Relaxed surfaces of ScTi8N9 (I4/mmm)

Miller indices refer to the conventional cell with roughly a = 9.1 Å, c = 4.3 Å. A slab's termination, or an adsorbate's site, needn't be the most stable one. Unless it was free, the lattice is the bulk crystal's, which may come from another functional.

A (110) slab (18 N, 2 Sc and 16 Ti atoms), relaxed in r2SCAN with the first 12 atoms held:
36
Lattice="4.2583 0 0 2.1291 6.3895 0 0 0 25.5521" pbc="T T F"
Sc 0 0 11.713
N 2.129 0 11.713
Ti 2.129 2.142 11.713
N 4.258 2.167 11.713
N 2.129 4.223 11.713
Ti 4.258 4.247 11.713
N 2.129 2.127 13.839
N 4.258 4.263 13.839
N 0 0 13.88
Ti 2.129 0 13.855
Ti 4.258 2.149 13.862
Ti 2.129 4.24 13.862
N 2.129 0 7.427
N 4.258 2.125 7.426
N 2.129 4.264 7.426
Ti 0 0 7.569
Ti 2.129 2.129 7.594
Ti 4.258 4.26 7.594
N 0 0 9.533
Ti 2.129 0 9.587
N 2.129 2.12 9.582
Ti 4.258 2.159 9.59
Ti 2.129 4.231 9.59
N 4.258 4.27 9.582
Ti 2.129 2.098 15.93
Ti 4.258 4.291 15.93
Ti 0 0 15.954
N 2.129 0 15.988
N 4.258 2.137 15.966
N 2.129 4.253 15.966
Ti 4.258 2.147 17.933
Ti 2.129 4.242 17.933
N 0 0 18.137
N 2.129 2.189 18.11
N 4.258 4.2 18.11
Sc 2.129 0 18.152
